Relaxed structures: ScIn2SiS2

Hydrostatic pressure was applied to ScIn2SiS2. The atoms and the lattice relaxed at each pressure.

ScIn2SiS2 (C2/c), relaxed in r2SCAN (VASP):
{"group": "C2/c", "cell": {"a": 6.728, "b": 12.881, "c": 6.534, "beta": 110.91}, "sites": [["In", "4e", 0, 0.0928, 0.25], ["In", "4e", 0, 0.2615, 0.75], ["S", "8f", 0.2407, 0.4401, 0.0128], ["Sc", "4e", 0, 0.4236, 0.25], ["Si", "4d", 0.25, 0.25, 0.5]]}

ScIn2SiS2 (C2/c), relaxed in PBEsol (GPAW):
{"group": "C2/c", "cell": {"a": 6.679, "b": 12.928, "c": 6.369, "beta": 111.94}, "sites": [["In", "4e", 0, 0.0915, 0.25], ["In", "4e", 0, 0.2642, 0.75], ["S", "8f", 0.2401, 0.4386, 0.0131], ["Sc", "4e", 0, 0.4254, 0.25], ["Si", "4d", 0.25, 0.25, 0.5]]}

ScIn2SiS2 (C2/c), relaxed in BEEF-vdW (VASP):
{"group": "C2/c", "cell": {"a": 6.861, "b": 13.156, "c": 6.612, "beta": 111.61}, "sites": [["In", "4e", 0, 0.092, 0.25], ["In", "4e", 0, 0.2608, 0.75], ["S", "8f", 0.2355, 0.4417, 0.0157], ["Sc", "4e", 0, 0.4274, 0.25], ["Si", "4d", 0.25, 0.25, 0.5]]}

ScIn2SiS2 (C2/c), at 1 GPa, relaxed in r2SCAN (VASP):
{"group": "C2/c", "cell": {"a": 6.689, "b": 12.791, "c": 6.503, "beta": 110.93}, "sites": [["In", "4e", 0, 0.0929, 0.25], ["In", "4e", 0, 0.2599, 0.75], ["S", "8f", 0.2415, 0.4391, 0.0125], ["Sc", "4e", 0, 0.4228, 0.25], ["Si", "4d", 0.25, 0.25, 0.5]]}

ScIn2SiS2 (C2/c), at 1 GPa, relaxed in PBEsol (GPAW):
{"group": "C2/c", "cell": {"a": 6.64, "b": 12.865, "c": 6.334, "beta": 112.09}, "sites": [["In", "4e", 0, 0.0913, 0.25], ["In", "4e", 0, 0.2626, 0.75], ["S", "8f", 0.2408, 0.4376, 0.0129], ["Sc", "4e", 0, 0.4248, 0.25], ["Si", "4d", 0.25, 0.25, 0.5]]}

ScIn2SiS2 (C2/c), at 1 GPa, relaxed in BEEF-vdW (VASP):
{"group": "C2/c", "cell": {"a": 6.809, "b": 13.053, "c": 6.569, "beta": 111.64}, "sites": [["In", "4e", 0, 0.092, 0.25], ["In", "4e", 0, 0.2597, 0.75], ["S", "8f", 0.2366, 0.4408, 0.0151], ["Sc", "4e", 0, 0.4261, 0.25], ["Si", "4d", 0.25, 0.25, 0.5]]}

ScIn2SiS2 (C2/c), at 2 GPa, relaxed in r2SCAN (VASP):
{"group": "C2/c", "cell": {"a": 6.654, "b": 12.716, "c": 6.473, "beta": 110.98}, "sites": [["In", "4e", 0, 0.0929, 0.25], ["In", "4e", 0, 0.2587, 0.75], ["S", "8f", 0.2421, 0.4382, 0.0121], ["Sc", "4e", 0, 0.4221, 0.25], ["Si", "4d", 0.25, 0.25, 0.5]]}

ScIn2SiS2 (C2/c), at 2 GPa, relaxed in PBEsol (GPAW):
{"group": "C2/c", "cell": {"a": 6.604, "b": 12.823, "c": 6.295, "beta": 112.29}, "sites": [["In", "4e", 0, 0.0911, 0.25], ["In", "4e", 0, 0.2615, 0.75], ["S", "8f", 0.2414, 0.4367, 0.0126], ["Sc", "4e", 0, 0.4242, 0.25], ["Si", "4d", 0.25, 0.25, 0.5]]}

ScIn2SiS2 (C2/c), at 2 GPa, relaxed in BEEF-vdW (VASP):
{"group": "C2/c", "cell": {"a": 6.763, "b": 12.962, "c": 6.53, "beta": 111.66}, "sites": [["In", "4e", 0, 0.0921, 0.25], ["In", "4e", 0, 0.2586, 0.75], ["S", "8f", 0.2375, 0.4399, 0.0145], ["Sc", "4e", 0, 0.425, 0.25], ["Si", "4d", 0.25, 0.25, 0.5]]}

ScIn2SiS2 (C2/c), at 4 GPa, relaxed in r2SCAN (VASP):
{"group": "C2/c", "cell": {"a": 6.593, "b": 12.599, "c": 6.413, "beta": 111.11}, "sites": [["In", "4e", 0, 0.0929, 0.25], ["In", "4e", 0, 0.2572, 0.75], ["S", "8f", 0.2431, 0.4366, 0.0114], ["Sc", "4e", 0, 0.421, 0.25], ["Si", "4d", 0.25, 0.25, 0.5]]}

ScIn2SiS2 (C2/c), at 4 GPa, relaxed in PBEsol (GPAW):
{"group": "C2/c", "cell": {"a": 6.53, "b": 12.905, "c": 6.178, "beta": 113.39}, "sites": [["In", "4e", 0, 0.0902, 0.25], ["In", "4e", 0, 0.2616, 0.75], ["S", "8f", 0.242, 0.435, 0.0124], ["Sc", "4e", 0, 0.4236, 0.25], ["Si", "4d", 0.25, 0.25, 0.5]]}

ScIn2SiS2 (C2/c), at 4 GPa, relaxed in BEEF-vdW (VASP):
{"group": "C2/c", "cell": {"a": 6.685, "b": 12.814, "c": 6.456, "beta": 111.73}, "sites": [["In", "4e", 0, 0.0921, 0.25], ["In", "4e", 0, 0.2575, 0.75], ["S", "8f", 0.239, 0.4384, 0.0135], ["Sc", "4e", 0, 0.4233, 0.25], ["Si", "4d", 0.25, 0.25, 0.5]]}
